Relaxed structures: Cmcm YSi(010) on Fm-3m Cu(100)

6 cells of YSi(010) on 15 of Cu(100), with [001] along [011]; the film is strained by −1.3% and −1.6% in the plane and +0.6% along its normal. The learned potential PET-MAD placed the film on the substrate, for up to three pairs of terminations. DFT then relaxed up to 6 Å on each side of the interface, with the rest of the substrate held and the rest of the film rigid, and the same atoms of each slab alone.

The interface (105 Cu, 36 Si and 36 Y atoms), relaxed in r2SCAN+rVV10:
177
Lattice="7.5718 0 0 0 12.6197 0 0 0 40.32" pbc="T T F"
Cu 0 2.523 7.071
Cu 2.524 2.523 7.071
Cu 5.048 2.523 7.071
Cu 0 5.047 7.071
Cu 2.524 5.047 7.071
Cu 5.048 5.047 7.071
Cu 0 7.571 7.071
Cu 2.524 7.571 7.071
Cu 5.048 7.571 7.071
Cu 0 10.095 7.071
Cu 2.524 10.095 7.071
Cu 5.048 10.095 7.071
Cu 0 12.618 7.071
Cu 2.524 12.618 7.071
Cu 5.048 12.618 7.071
Cu 1.261 1.261 8.789
Cu 3.785 1.261 8.789
Cu 6.309 1.261 8.789
Cu 1.261 3.784 8.789
Cu 3.785 3.784 8.789
Cu 6.309 3.784 8.789
Cu 1.261 6.308 8.789
Cu 3.785 6.308 8.789
Cu 6.309 6.308 8.789
Cu 1.261 8.832 8.789
Cu 3.785 8.832 8.789
Cu 6.309 8.832 8.789
Cu 1.261 11.356 8.789
Cu 3.785 11.356 8.789
Cu 6.309 11.356 8.789
Cu 0.001 0.001 10.566
Cu 2.525 0.001 10.566
Cu 5.048 0.001 10.566
Cu 0.001 2.525 10.566
Cu 2.525 2.525 10.566
Cu 5.048 2.525 10.566
Cu 0.001 5.049 10.566
Cu 2.525 5.049 10.566
Cu 5.048 5.049 10.566
Cu 0.001 7.573 10.566
Cu 2.525 7.573 10.566
Cu 5.048 7.573 10.566
Cu 0.001 10.097 10.566
Cu 2.525 10.097 10.566
Cu 5.048 10.097 10.566
Cu 1.262 1.262 12.32
Cu 3.786 1.262 12.32
Cu 6.31 1.262 12.32
Cu 1.262 3.786 12.32
Cu 3.786 3.786 12.32
Cu 6.31 3.786 12.32
Cu 1.262 6.31 12.32
Cu 3.786 6.31 12.32
Cu 6.31 6.31 12.32
Cu 1.262 8.834 12.32
Cu 3.786 8.834 12.32
Cu 6.31 8.834 12.32
Cu 1.262 11.358 12.32
Cu 3.786 11.358 12.32
Cu 6.31 11.358 12.32
Cu 0.034 2.514 14.108
Cu 2.49 2.514 14.108
Cu 5.048 2.52 14.088
Cu 0.027 5.048 14.066
Cu 2.497 5.048 14.066
Cu 5.048 5.048 14.051
Cu 0.034 7.582 14.108
Cu 2.49 7.582 14.108
Cu 5.048 7.577 14.088
Cu 0.039 10.129 14.12
Cu 2.485 10.129 14.12
Cu 5.048 10.134 14.113
Cu 0.039 12.586 14.12
Cu 2.485 12.586 14.12
Cu 5.048 12.581 14.113
Cu 3.732 1.218 15.774
Cu 6.364 1.218 15.773
Cu 3.748 3.845 15.795
Cu 6.348 3.845 15.795
Cu 3.748 6.251 15.794
Cu 6.347 6.251 15.794
Cu 3.732 8.879 15.774
Cu 6.364 8.879 15.774
Cu 1.262 3.855 15.942
Cu 1.262 6.241 15.941
Cu 1.262 1.178 15.978
Cu 1.262 8.919 15.979
Cu 3.667 11.358 15.967
Cu 6.43 11.358 15.967
Cu 1.263 11.357 16.387
Cu 5.048 2.513 17.263
Cu 5.048 7.583 17.262
Cu 5.048 0.051 17.465
Cu 2.594 2.585 17.499
Cu 7.501 2.585 17.499
Cu 2.594 7.511 17.498
Cu 7.501 7.511 17.498
Cu 5.048 10.045 17.467
Cu 5.047 5.049 17.587
Cu 2.671 0.211 17.983
Cu 7.426 0.211 17.982
Cu 2.595 5.048 18.022
Cu 7.499 5.048 18.023
Cu 2.671 9.884 17.986
Cu 7.426 9.885 17.985
Y 5.047 2.93 19.823
Y 5.047 7.172 19.823
Y 1.261 2.929 19.885
Y 1.261 7.173 19.885
Y 1.261 11.361 19.942
Y 5.047 11.361 19.883
Si 3.141 5.051 20.523
Si 6.954 5.051 20.524
Si 3.14 0.826 20.569
Si 6.954 0.826 20.569
Si 3.14 9.277 20.568
Si 6.954 9.277 20.568
Si 5.047 0.834 22.13
Si 1.261 5.051 22.145
Si 5.047 5.051 22.096
Si 5.047 9.269 22.129
Si 1.261 0.837 22.169
Si 1.261 9.265 22.169
Y 3.164 2.955 22.836
Y 6.931 2.955 22.836
Y 3.164 7.148 22.835
Y 6.931 7.148 22.835
Y 3.163 11.361 22.878
Y 6.931 11.361 22.878
Y 1.261 0.845 25.145
Y 5.047 0.845 25.145
Y 1.261 5.051 25.145
Y 5.047 5.051 25.145
Y 1.261 9.258 25.145
Y 5.047 9.258 25.145
Si 3.154 2.948 25.846
Si 6.94 2.948 25.846
Si 3.154 7.154 25.846
Si 6.94 7.154 25.846
Si 3.154 11.361 25.846
Si 6.94 11.361 25.846
Si 1.261 2.948 27.436
Si 5.047 2.948 27.436
Si 1.261 7.154 27.436
Si 5.047 7.154 27.436
Si 1.261 11.361 27.436
Si 5.047 11.361 27.436
Y 3.154 0.845 28.137
Y 6.94 0.845 28.137
Y 3.154 5.051 28.137
Y 6.94 5.051 28.137
Y 3.154 9.258 28.137
Y 6.94 9.258 28.137
Y 1.259 2.948 30.42
Y 5.045 2.948 30.42
Y 1.259 7.155 30.42
Y 5.045 7.155 30.42
Y 1.259 11.361 30.42
Y 5.045 11.361 30.42
Si 3.15 0.847 31.143
Si 6.936 0.847 31.143
Si 3.15 5.053 31.143
Si 6.936 5.053 31.143
Si 3.15 9.26 31.143
Si 6.936 9.26 31.143
Si 1.256 0.849 32.712
Si 5.042 0.849 32.712
Si 1.256 5.056 32.712
Si 5.042 5.056 32.712
Si 1.256 9.262 32.712
Si 5.042 9.262 32.712
Y 3.148 2.954 33.354
Y 6.934 2.954 33.354
Y 3.148 7.161 33.354
Y 6.934 7.161 33.354
Y 3.148 11.367 33.354
Y 6.934 11.367 33.354

The strained slab of Cmcm YSi(010) alone (36 Si and 36 Y atoms), relaxed in r2SCAN+rVV10:
72
Lattice="7.5718 0 0 0 12.6197 0 0 0 26.88" pbc="T T F"
Y 1.259 2.95 6.716
Y 5.045 2.95 6.716
Y 1.259 7.156 6.716
Y 5.045 7.156 6.716
Y 1.259 11.363 6.716
Y 5.045 11.363 6.716
Si 3.152 0.847 7.338
Si 6.938 0.847 7.338
Si 3.152 5.053 7.338
Si 6.938 5.053 7.338
Si 3.152 9.26 7.338
Si 6.938 9.26 7.338
Si 1.259 0.846 8.944
Si 5.045 0.846 8.944
Si 1.259 5.052 8.944
Si 5.045 5.052 8.944
Si 1.259 9.259 8.944
Si 5.045 9.259 8.944
Y 3.153 2.949 9.63
Y 6.938 2.949 9.63
Y 3.153 7.156 9.63
Y 6.938 7.156 9.63
Y 3.153 11.362 9.63
Y 6.938 11.362 9.63
Y 1.261 0.844 11.945
Y 5.047 0.844 11.945
Y 1.261 5.051 11.945
Y 5.047 5.051 11.945
Y 1.261 9.258 11.945
Y 5.047 9.258 11.945
Si 3.154 2.948 12.646
Si 6.94 2.948 12.646
Si 3.154 7.154 12.646
Si 6.94 7.154 12.646
Si 3.154 11.361 12.646
Si 6.94 11.361 12.646
Si 1.261 2.948 14.235
Si 5.047 2.948 14.235
Si 1.261 7.154 14.235
Si 5.047 7.154 14.235
Si 1.261 11.361 14.235
Si 5.047 11.361 14.235
Y 3.154 0.845 14.936
Y 6.94 0.845 14.936
Y 3.154 5.051 14.936
Y 6.94 5.051 14.936
Y 3.154 9.258 14.936
Y 6.94 9.258 14.936
Y 1.259 2.948 17.219
Y 5.045 2.948 17.219
Y 1.259 7.154 17.219
Y 5.045 7.154 17.219
Y 1.259 11.361 17.219
Y 5.045 11.361 17.219
Si 3.15 0.847 17.942
Si 6.936 0.847 17.942
Si 3.15 5.053 17.942
Si 6.936 5.053 17.942
Si 3.15 9.26 17.942
Si 6.936 9.26 17.942
Si 1.256 0.849 19.511
Si 5.042 0.849 19.511
Si 1.256 5.055 19.511
Si 5.042 5.055 19.511
Si 1.256 9.262 19.511
Si 5.042 9.262 19.511
Y 3.148 2.954 20.153
Y 6.934 2.954 20.153
Y 3.148 7.16 20.153
Y 6.934 7.16 20.153
Y 3.148 11.367 20.153
Y 6.934 11.367 20.153
